Relaxed structures from a DFT study of Al on Si's site at the extrinsic stacking fault on (111) in Si (Fd-3m)

They can include metastable forms, forms that only their symmetry keeps from distorting, and reference structures, such as a clean host or a free molecule. Many lattices were held, and may come from another functional. Learned potentials proposed many of the starting structures, and made any amorphous part.

A periodic cell with the fault and a point defect at one site (1 Al and 239 Si atoms, charge -1), relaxed in r2SCAN:
240
Lattice="11.54 -6.6626 0 0 13.3252 0 0 0 31.4439" pbc="T T T"
Si 5.766 -3.33 2.335
Si 9.617 -3.331 2.339
Si 0 0 2.342
Si 3.847 -0.001 2.339
Si 7.693 -0.001 2.341
Si 1.923 3.331 2.338
Si 5.774 3.333 2.335
Si 9.616 3.33 2.338
Si 0 6.658 2.334
Si 3.847 6.662 2.341
Si 7.693 6.662 2.339
Si 1.924 9.993 2.338
Si 7.689 -4.439 3.116
Si 1.924 -1.111 3.127
Si 5.769 -1.111 3.127
Si 9.617 -1.111 3.127
Si 0 2.222 3.127
Si 3.852 2.224 3.116
Si 7.694 2.221 3.127
Si 1.923 5.551 3.127
Si 5.771 5.552 3.127
Si 9.616 5.551 3.127
Si 0 8.877 3.115
Si 3.846 8.884 3.127
Si 7.686 -4.438 5.467
Si 1.922 -1.11 5.482
Si 5.769 -1.111 5.484
Si 9.616 -1.111 5.483
Si 0 2.22 5.482
Si 3.854 2.225 5.467
Si 7.693 2.221 5.483
Si 1.923 5.552 5.483
Si 5.77 5.552 5.484
Si 9.617 5.552 5.482
Si 0 8.875 5.466
Si 3.846 8.884 5.483
Si 9.603 -5.545 6.253
Si 3.846 -2.221 6.271
Si 7.692 -2.222 6.267
Si 1.937 1.118 6.254
Si 5.769 1.111 6.267
Si 9.618 1.11 6.267
Si 0 4.441 6.271
Si 3.847 4.441 6.267
Si 7.694 4.442 6.271
Si 1.922 7.773 6.267
Si 5.77 7.774 6.267
Si 0 11.088 6.254
Si 9.619 -5.554 8.6
Si 3.845 -2.22 8.629
Si 7.697 -2.225 8.624
Si 1.919 1.108 8.6
Si 5.764 1.108 8.625
Si 9.616 1.116 8.625
Si -0.001 4.44 8.628
Si 3.841 4.438 8.625
Si 7.694 4.442 8.628
Si 1.922 7.779 8.624
Si 5.774 7.77 8.625
Si -0.001 11.108 8.6
Si -0.001 0 9.347
Si 5.771 -3.332 9.408
Si 9.618 -3.339 9.412
Si 3.839 0.002 9.412
Si 7.693 0 9.402
Si 1.921 3.324 9.412
Si 5.768 3.33 9.408
Si 9.622 3.337 9.412
Si 0 6.664 9.408
Si 3.846 6.663 9.402
Si 7.7 6.664 9.411
Si 1.917 9.999 9.412
Si 5.777 -3.336 11.765
Si 9.622 -3.311 11.771
Al 0 -0.001 11.762
Si 3.863 -0.017 11.771
Si 7.693 0 11.757
Si 5.762 3.327 11.765
Si 9.595 3.325 11.771
Si 1.917 3.353 11.771
Si 7.676 6.646 11.77
Si -0.001 6.67 11.764
Si 3.846 6.661 11.757
Si 1.945 9.987 11.771
Si 7.703 -4.448 12.542
Si 5.788 -1.113 12.54
Si 9.609 -1.095 12.54
Si 3.837 2.215 12.542
Si 7.682 2.207 12.54
Si 5.752 5.55 12.54
Si 1.93 5.568 12.54
Si 0 8.894 12.542
Si 3.857 8.868 12.54
Si 1.973 -1.139 12.567
Si 0 2.278 12.567
Si 9.566 5.523 12.567
Si 7.698 -4.445 14.919
Si 1.938 -1.12 14.925
Si 5.772 -1.112 14.916
Si 9.616 -1.11 14.916
Si 0.001 2.237 14.926
Si 3.844 2.218 14.919
Si 7.693 2.218 14.916
Si 9.604 5.543 14.925
Si 1.925 5.553 14.916
Si 5.768 5.551 14.917
Si 0.001 8.887 14.919
Si 3.848 8.881 14.917
Si 5.772 -3.334 15.703
Si 9.617 -3.329 15.713
Si 0.001 -0.001 15.689
Si 3.85 -0.003 15.713
Si 7.694 -0.001 15.706
Si 1.924 3.334 15.713
Si 5.768 3.329 15.703
Si 9.615 3.328 15.714
Si 0 6.664 15.703
Si 3.847 6.661 15.706
Si 7.691 6.66 15.712
Si 1.926 9.991 15.713
Si 0.001 0 18.042
Si 5.77 -3.332 18.056
Si 9.613 -3.329 18.061
Si 3.852 0.002 18.061
Si 7.694 -0.001 18.058
Si 1.929 3.333 18.062
Si 5.772 3.331 18.056
Si 9.618 3.326 18.062
Si 0.001 6.661 18.056
Si 3.847 6.662 18.059
Si 7.69 6.665 18.061
Si 1.924 9.988 18.062
Si 9.619 -5.554 18.842
Si 3.847 -2.222 18.846
Si 7.691 -2.221 18.849
Si 1.923 1.108 18.842
Si 5.773 1.112 18.849
Si 9.618 1.106 18.849
Si 0.001 4.44 18.845
Si 3.851 4.442 18.849
Si 7.695 4.441 18.845
Si 1.923 7.769 18.849
Si 5.768 7.774 18.849
Si 0.001 11.106 18.842
Si 9.617 -5.553 21.216
Si 3.847 -2.222 21.219
Si 7.692 -2.221 21.222
Si 1.924 1.11 21.216
Si 5.772 1.111 21.222
Si 9.617 1.108 21.222
Si 0 4.441 21.219
Si 3.849 4.442 21.222
Si 7.694 4.441 21.219
Si 1.923 7.77 21.222
Si 5.769 7.774 21.222
Si 0.001 11.104 21.216
Si 5.77 -3.331 22.012
Si 9.617 -3.332 22.008
Si 0.001 -0.001 22.005
Si 3.847 0 22.007
Si 7.694 0 22.012
Si 1.924 3.33 22.007
Si 5.772 3.332 22.011
Si 9.618 3.331 22.007
Si 0 6.661 22.011
Si 3.847 6.662 22.012
Si 7.694 6.663 22.008
Si 1.923 9.993 22.007
Si 5.769 -3.331 24.364
Si 9.616 -3.332 24.36
Si 0 -0.001 24.358
Si 3.846 0 24.36
Si 7.693 0 24.363
Si 1.923 3.33 24.36
Si 5.77 3.331 24.363
Si 9.617 3.331 24.36
Si 0 6.662 24.363
Si 3.847 6.662 24.363
Si 7.693 6.663 24.361
Si 1.923 9.993 24.36
Si 7.693 -4.442 25.147
Si 1.923 -1.11 25.145
Si 5.77 -1.11 25.148
Si 9.616 -1.112 25.147
Si 0 2.22 25.145
Si 3.847 2.221 25.147
Si 7.694 2.221 25.147
Si 1.923 5.551 25.147
Si 5.77 5.552 25.148
Si 9.617 5.552 25.145
Si 0 8.883 25.147
Si 3.846 8.883 25.148
Si 7.693 -4.442 27.502
Si 1.923 -1.11 27.499
Si 5.77 -1.111 27.502
Si 9.616 -1.111 27.501
Si 0 2.22 27.499
Si 3.847 2.22 27.502
Si 7.694 2.221 27.501
Si 1.924 5.551 27.501
Si 5.77 5.552 27.502
Si 9.617 5.552 27.5
Si 0 8.883 27.501
Si 3.846 8.883 27.502
Si 9.617 -5.553 28.287
Si 3.845 -2.22 28.286
Si 7.693 -2.221 28.288
Si 1.923 1.11 28.287
Si 5.77 1.11 28.288
Si 9.617 1.11 28.287
Si 0 4.44 28.285
Si 3.847 4.441 28.288
Si 7.695 4.442 28.286
Si 1.923 7.772 28.288
Si 5.77 7.773 28.288
Si 0 11.104 28.287
Si 9.617 -5.553 30.642
Si 3.845 -2.221 30.639
Si 7.693 -2.221 30.643
Si 1.923 1.11 30.642
Si 5.77 1.11 30.643
Si 9.617 1.11 30.642
Si 0 4.44 30.639
Si 3.847 4.442 30.642
Si 7.695 4.442 30.639
Si 1.924 7.772 30.642
Si 5.77 7.773 30.643
Si 0 11.104 30.642
Si 5.768 -3.33 31.426
Si 9.617 -3.331 31.428
Si 0 0 31.43
Si 3.847 -0.001 31.428
Si 7.694 0 31.43
Si 1.923 3.331 31.427
Si 5.773 3.332 31.425
Si 9.617 3.331 31.427
Si 0 6.659 31.425
Si 3.847 6.662 31.43
Si 7.694 6.662 31.428
Si 1.924 9.994 31.428

A periodic cell with the fault and a point defect at one site (1 Al and 239 Si atoms, charge -1), relaxed in r2SCAN:
240
Lattice="11.54 -6.6626 0 0 13.3252 0 0 0 31.4439" pbc="T T T"
Si 9.602 -3.329 2.344
Si 3.847 -0.053 2.32
Si 0.008 0.004 2.346
Si 7.685 0.005 2.346
Si 11.53 0.012 2.344
Si 9.632 3.334 2.344
Si 1.878 3.358 2.321
Si 5.816 3.358 2.321
Si 3.847 6.654 2.346
Si 7.704 6.675 2.344
Si 1.917 9.979 2.344
Si 5.776 9.979 2.344
Si 7.694 -4.442 3.121
Si 11.525 -4.427 3.112
Si 5.765 -1.131 3.111
Si 9.611 -1.107 3.119
Al 3.847 2.221 3.123
Si 7.709 2.236 3.111
Si 1.904 5.558 3.111
Si 5.791 5.558 3.112
Si 9.623 5.555 3.119
Si 0 8.883 3.121
Si 3.847 8.877 3.119
Si 1.929 12.194 3.112
Si 7.693 -4.442 5.479
Si 1.926 -1.103 5.473
Si 5.768 -1.103 5.472
Si 9.617 -1.11 5.477
Si 0.007 2.219 5.472
Si 3.847 2.221 5.538
Si 7.687 2.219 5.473
Si 1.929 5.547 5.473
Si 5.764 5.547 5.473
Si 9.618 5.552 5.477
Si 0 8.884 5.479
Si 3.847 8.883 5.477
Si 9.621 -5.55 6.259
Si 3.847 -2.219 6.257
Si 7.689 -2.218 6.259
Si 1.927 1.113 6.285
Si 5.767 1.112 6.285
Si 9.613 1.113 6.26
Si 0.002 4.441 6.257
Si 3.847 4.438 6.285
Si 7.692 4.441 6.258
Si 1.924 7.768 6.259
Si 5.77 7.768 6.26
Si 0.005 11.108 6.26
Si 9.617 -5.554 8.617
Si 3.847 -2.22 8.615
Si 7.695 -2.221 8.617
Si 1.91 1.102 8.631
Si 5.784 1.102 8.631
Si 9.617 1.109 8.617
Si 0.001 4.441 8.615
Si 7.693 4.441 8.615
Si 3.847 4.458 8.632
Si 1.925 7.774 8.617
Si 5.769 7.773 8.617
Si -0.001 11.105 8.617
Si 5.771 -3.331 9.401
Si 9.618 -3.332 9.401
Si 3.847 0.001 9.402
Si 7.701 -0.005 9.416
Si 1.925 3.331 9.402
Si 5.77 3.33 9.402
Si 9.616 3.331 9.401
Si 0.001 6.662 9.401
Si 3.847 6.671 9.416
Si 7.693 6.662 9.401
Si 11.533 6.658 9.416
Si 1.924 9.995 9.401
Si 5.771 -3.331 11.756
Si 9.617 -3.332 11.755
Si 3.847 -0.002 11.755
Si 7.699 -0.004 11.765
Si 1.922 3.332 11.755
Si 5.771 3.332 11.755
Si 9.616 3.33 11.756
Si 0.001 6.662 11.755
Si 3.847 6.669 11.765
Si 7.693 6.662 11.756
Si 11.535 6.659 11.765
Si 1.924 9.994 11.756
Si 7.694 -4.442 12.545
Si 1.923 -1.111 12.546
Si 5.771 -1.111 12.546
Si 0 2.22 12.546
Si 3.847 2.221 12.543
Si 7.694 2.22 12.546
Si 1.924 5.553 12.546
Si 5.77 5.552 12.546
Si 0 8.883 12.545
Si 9.621 -1.113 12.551
Si 9.613 5.55 12.551
Si 3.847 8.888 12.551
Si 7.694 -4.442 14.919
Si 1.923 -1.111 14.919
Si 5.771 -1.111 14.92
Si 9.619 -1.112 14.923
Si 0 2.221 14.919
Si 3.847 2.221 14.916
Si 7.694 2.22 14.92
Si 1.924 5.553 14.919
Si 5.77 5.552 14.92
Si 9.615 5.551 14.923
Si 0 8.883 14.919
Si 3.847 8.886 14.923
Si 5.771 -3.331 15.71
Si 9.617 -3.333 15.71
Si 0 -0.001 15.708
Si 3.847 0 15.707
Si 7.694 -0.001 15.708
Si 1.924 3.331 15.706
Si 5.77 3.331 15.707
Si 9.617 3.33 15.71
Si 0.001 6.663 15.71
Si 3.847 6.663 15.708
Si 7.693 6.663 15.71
Si 1.923 9.994 15.71
Si 5.771 -3.331 18.06
Si 9.617 -3.332 18.06
Si 0 0 18.058
Si 3.847 0 18.057
Si 7.694 0 18.059
Si 1.924 3.331 18.057
Si 5.77 3.331 18.057
Si 9.617 3.331 18.06
Si 0.001 6.663 18.06
Si 3.847 6.663 18.059
Si 7.693 6.663 18.06
Si 1.923 9.994 18.06
Si 9.617 -5.553 18.848
Si 3.847 -2.22 18.848
Si 7.694 -2.221 18.848
Si 1.924 1.111 18.845
Si 5.77 1.111 18.845
Si 9.617 1.11 18.848
Si 0.001 4.442 18.847
Si 3.847 4.441 18.845
Si 7.693 4.441 18.847
Si 1.924 7.773 18.848
Si 5.77 7.773 18.848
Si 0 11.104 18.848
Si 9.616 -5.552 21.221
Si 3.847 -2.22 21.221
Si 7.693 -2.221 21.221
Si 1.924 1.111 21.218
Si 5.769 1.111 21.218
Si 9.617 1.111 21.221
Si 0 4.442 21.221
Si 3.847 4.441 21.218
Si 7.693 4.442 21.221
Si 1.923 7.773 21.221
Si 5.77 7.773 21.221
Si 0 11.104 21.221
Si 5.77 -3.331 22.011
Si 9.617 -3.331 22.011
Si 0.002 0.001 22.007
Si 3.847 0.001 22.01
Si 7.692 0.001 22.007
Si 1.924 3.331 22.01
Si 5.77 3.331 22.01
Si 9.617 3.331 22.011
Si 0 6.663 22.011
Si 3.847 6.661 22.007
Si 7.693 6.663 22.01
Si 1.923 9.994 22.011
Si 5.77 -3.331 24.364
Si 9.616 -3.331 24.363
Si 0.002 0.001 24.358
Si 3.846 0.001 24.363
Si 7.691 0.002 24.358
Si 1.923 3.331 24.363
Si 5.769 3.331 24.363
Si 9.616 3.331 24.363
Si 0 6.663 24.364
Si 3.846 6.66 24.358
Si 7.693 6.663 24.363
Si 1.923 9.994 24.364
Si 7.693 -4.442 25.15
Si 1.923 -1.109 25.148
Si 5.77 -1.109 25.148
Si 9.613 -1.108 25.143
Si 0 2.221 25.148
Si 7.692 2.221 25.148
Si 1.924 5.552 25.148
Si 5.769 5.552 25.148
Si 9.62 5.555 25.143
Si 0 8.884 25.15
Si 3.846 8.879 25.143
Si 3.846 2.221 25.152
Si 7.693 -4.442 27.505
Si 1.924 -1.109 27.503
Si 5.769 -1.109 27.503
Si 9.61 -1.106 27.495
Si 0.001 2.221 27.503
Si 3.846 2.221 27.508
Si 7.692 2.221 27.503
Si 1.924 5.551 27.503
Si 5.769 5.551 27.503
Si 9.623 5.556 27.495
Si 0 8.884 27.505
Si 3.847 8.876 27.495
Si 9.618 -5.551 28.289
Si 7.692 -2.22 28.289
Si 11.531 -2.216 28.275
Si 1.924 1.111 28.297
Si 5.77 1.111 28.296
Si 9.615 1.112 28.29
Si 3.847 4.441 28.297
Si 7.702 4.447 28.275
Si 1.923 7.771 28.289
Si 5.77 7.771 28.29
Si 0.002 11.106 28.29
Si 3.847 11.094 28.275
Si 9.618 -5.551 30.646
Si 7.692 -2.22 30.646
Si 11.533 -2.217 30.624
Si 9.616 1.112 30.646
Si 7.7 4.446 30.624
Si 1.923 7.771 30.646
Si 5.77 7.771 30.646
Si 0.002 11.106 30.646
Si 3.847 11.096 30.624
Si 1.929 1.114 30.654
Si 5.765 1.113 30.653
Si 3.847 4.435 30.653
Si 9.617 -3.328 31.429
Si 0.003 0.002 31.432
Si 3.847 -0.024 31.425
Si 7.691 0.002 31.432
Si 11.538 -0.001 31.429
Si 1.903 3.343 31.425
Si 5.791 3.343 31.425
Si 9.617 3.335 31.428
Si 3.847 6.659 31.432
Si 7.696 6.662 31.428
Si 1.926 9.992 31.428
Si 5.768 9.992 31.429

A periodic cell with the fault and a point defect at one site (1 Al and 239 Si atoms, charge -1), relaxed in r2SCAN:
240
Lattice="11.54 -6.6626 0 0 13.3252 0 0 0 31.4439" pbc="T T T"
Si 5.769 -3.331 2.337
Si 9.622 -3.336 2.333
Si 3.84 -0.002 2.332
Si 7.693 0.001 2.339
Si 1.918 3.327 2.333
Si 5.771 3.332 2.336
Si 9.618 3.339 2.332
Si 0 6.662 2.336
Si 3.847 6.663 2.339
Si 7.701 6.661 2.332
Si 1.921 10.001 2.332
Si 0 0 2.399
Si 7.696 -4.443 3.117
Si 1.92 -1.108 3.145
Si 5.766 -1.108 3.119
Si 9.617 -1.115 3.12
Si 0 2.217 3.146
Si 3.845 2.22 3.116
Si 7.698 2.224 3.12
Si 1.923 5.548 3.12
Si 5.775 5.555 3.119
Si 9.62 5.555 3.147
Si 0 8.886 3.117
Si 3.842 8.887 3.119
Si 7.694 -4.442 5.474
Si 1.938 -1.118 5.492
Si 5.77 -1.112 5.477
Si 9.618 -1.109 5.477
Si 0 2.238 5.492
Si 3.846 2.22 5.474
Si 7.692 2.222 5.477
Si 9.603 5.544 5.493
Si 1.922 5.554 5.477
Si 5.77 5.551 5.477
Si 0 8.886 5.474
Si 3.848 8.885 5.477
Si 9.618 -5.552 6.263
Si 3.855 -2.225 6.278
Si 7.695 -2.221 6.262
Si 1.923 1.11 6.263
Si 5.769 1.11 6.262
Si 9.617 1.112 6.262
Si 3.846 4.442 6.261
Si 7.686 4.438 6.278
Si 0 4.451 6.277
Si 1.923 7.775 6.262
Si 5.771 7.773 6.261
Si 0 11.106 6.264
Si 9.616 -5.551 8.618
Si 3.852 -2.224 8.628
Si 7.694 -2.221 8.618
Si 1.924 1.111 8.618
Si 5.77 1.11 8.618
Si 9.617 1.111 8.618
Si 0 4.448 8.628
Si 3.846 4.442 8.618
Si 7.688 4.439 8.628
Si 1.923 7.774 8.618
Si 5.77 7.773 8.618
Si 0 11.103 8.618
Si 5.774 -3.333 9.409
Si 9.617 -3.331 9.405
Si 0 0 9.401
Si 3.847 0 9.405
Si 7.694 0 9.403
Si 1.924 3.332 9.405
Si 5.766 3.329 9.409
Si 9.616 3.331 9.405
Si 0 6.667 9.409
Si 3.847 6.663 9.403
Si 7.693 6.663 9.405
Si 1.924 9.994 9.406
Si 5.772 -3.333 11.761
Si 9.616 -3.331 11.758
Si 0 0 11.755
Si 3.847 0 11.758
Si 7.693 0 11.757
Si 1.924 3.331 11.758
Si 5.768 3.33 11.761
Si 9.616 3.331 11.758
Si 0 6.665 11.76
Si 3.847 6.663 11.757
Si 7.693 6.663 11.758
Si 1.923 9.993 11.758
Si 7.694 -4.442 12.549
Si 1.923 -1.11 12.546
Si 5.77 -1.111 12.547
Si 9.617 -1.11 12.547
Si 0 2.221 12.545
Si 3.846 2.22 12.549
Si 7.693 2.22 12.547
Si 1.923 5.553 12.547
Si 5.77 5.552 12.547
Si 9.617 5.552 12.545
Si 0 8.885 12.549
Si 3.847 8.883 12.547
Si 7.694 -4.442 14.921
Si 1.923 -1.11 14.919
Si 5.77 -1.111 14.92
Si 9.617 -1.11 14.92
Si 0 2.221 14.919
Si 3.846 2.22 14.921
Si 7.693 2.221 14.92
Si 1.924 5.552 14.92
Si 5.77 5.552 14.92
Si 9.617 5.552 14.919
Si 0 8.884 14.921
Si 3.847 8.883 14.921
Si 5.77 -3.332 15.709
Si 9.617 -3.332 15.708
Si 0 0 15.707
Si 3.847 0 15.708
Si 7.693 0 15.709
Si 1.923 3.331 15.708
Si 5.77 3.331 15.709
Si 9.616 3.331 15.708
Si 0 6.663 15.709
Si 3.847 6.662 15.709
Si 7.693 6.662 15.708
Si 1.923 9.994 15.708
Si 5.771 -3.331 18.06
Si 9.617 -3.331 18.058
Si 0 0 18.058
Si 3.847 0 18.059
Si 7.694 0 18.059
Si 1.924 3.331 18.058
Si 5.77 3.331 18.06
Si 9.617 3.332 18.058
Si 0.001 6.663 18.059
Si 3.847 6.663 18.06
Si 7.694 6.663 18.058
Si 1.923 9.994 18.059
Si 9.617 -5.552 18.847
Si 3.846 -2.221 18.845
Si 7.694 -2.221 18.848
Si 1.923 1.11 18.848
Si 5.77 1.11 18.848
Si 9.617 1.111 18.848
Si 0 4.441 18.845
Si 3.846 4.442 18.848
Si 7.694 4.442 18.845
Si 1.924 7.773 18.848
Si 5.77 7.773 18.848
Si 0 11.105 18.847
Si 9.617 -5.552 21.221
Si 3.845 -2.22 21.217
Si 7.694 -2.221 21.221
Si 1.923 1.11 21.221
Si 5.771 1.11 21.222
Si 9.617 1.11 21.221
Si 0 4.44 21.217
Si 3.847 4.442 21.222
Si 7.696 4.443 21.217
Si 1.924 7.773 21.221
Si 5.77 7.773 21.222
Si 0 11.105 21.221
Si 5.767 -3.329 22.005
Si 9.618 -3.331 22.01
Si 0 0 22.013
Si 3.847 0 22.01
Si 7.694 0 22.012
Si 1.923 3.331 22.01
Si 5.774 3.333 22.005
Si 9.617 3.332 22.01
Si 0.001 6.659 22.005
Si 3.847 6.663 22.012
Si 7.695 6.662 22.01
Si 1.924 9.995 22.01
Si 5.764 -3.328 24.356
Si 9.617 -3.332 24.363
Si 0 0 24.368
Si 3.846 0 24.363
Si 7.694 0 24.365
Si 1.923 3.33 24.363
Si 5.776 3.334 24.356
Si 9.618 3.332 24.363
Si 0 6.656 24.356
Si 3.847 6.662 24.366
Si 7.695 6.663 24.364
Si 1.923 9.994 24.363
Si 7.685 -4.437 25.135
Si 5.769 -1.11 25.149
Si 9.617 -1.112 25.149
Si 3.856 2.226 25.135
Si 7.696 2.222 25.149
Si 1.924 5.55 25.149
Si 5.772 5.553 25.15
Si 0 8.874 25.135
Si 3.845 8.884 25.149
Si 1.923 -1.11 25.155
Si 0 2.221 25.156
Si 9.617 5.552 25.156
Si 7.686 -4.438 27.484
Si 1.918 -1.108 27.511
Si 5.768 -1.11 27.506
Si 9.616 -1.113 27.506
Si 0.001 2.214 27.513
Si 3.854 2.224 27.484
Si 7.695 2.222 27.506
Si 1.924 5.55 27.506
Si 5.772 5.553 27.506
Si 9.623 5.555 27.512
Si 0 8.875 27.484
Si 3.845 8.884 27.506
Si 9.596 -5.54 28.285
Si 3.843 -2.219 28.292
Si 7.691 -2.222 28.288
Si 1.945 1.122 28.284
Si 5.771 1.113 28.288
Si 9.619 1.108 28.288
Si 0 4.437 28.292
Si 3.85 4.44 28.288
Si 7.698 4.444 28.291
Si 1.921 7.771 28.288
Si 5.77 7.776 28.287
Si 0.001 11.081 28.284
Si 9.571 -5.526 30.624
Si 3.838 -2.216 30.65
Si 7.683 -2.209 30.648
Si 1.969 1.137 30.625
Si 5.786 1.113 30.647
Si 9.611 1.095 30.647
Si 0 4.431 30.649
Si 7.702 4.446 30.649
Si 3.857 4.453 30.648
Si 1.929 7.758 30.647
Si 5.754 7.775 30.647
Si 0 11.052 30.625
Si 5.764 -3.328 31.422
Si 9.596 -3.326 31.416
Al 0 0 31.428
Si 3.862 0.016 31.415
Si 7.694 0 31.425
Si 1.944 3.337 31.417
Si 5.777 3.335 31.422
Si 9.623 3.31 31.416
Si 0 6.655 31.422
Si 3.847 6.662 31.425
Si 7.678 6.678 31.415
Si 1.917 9.973 31.415
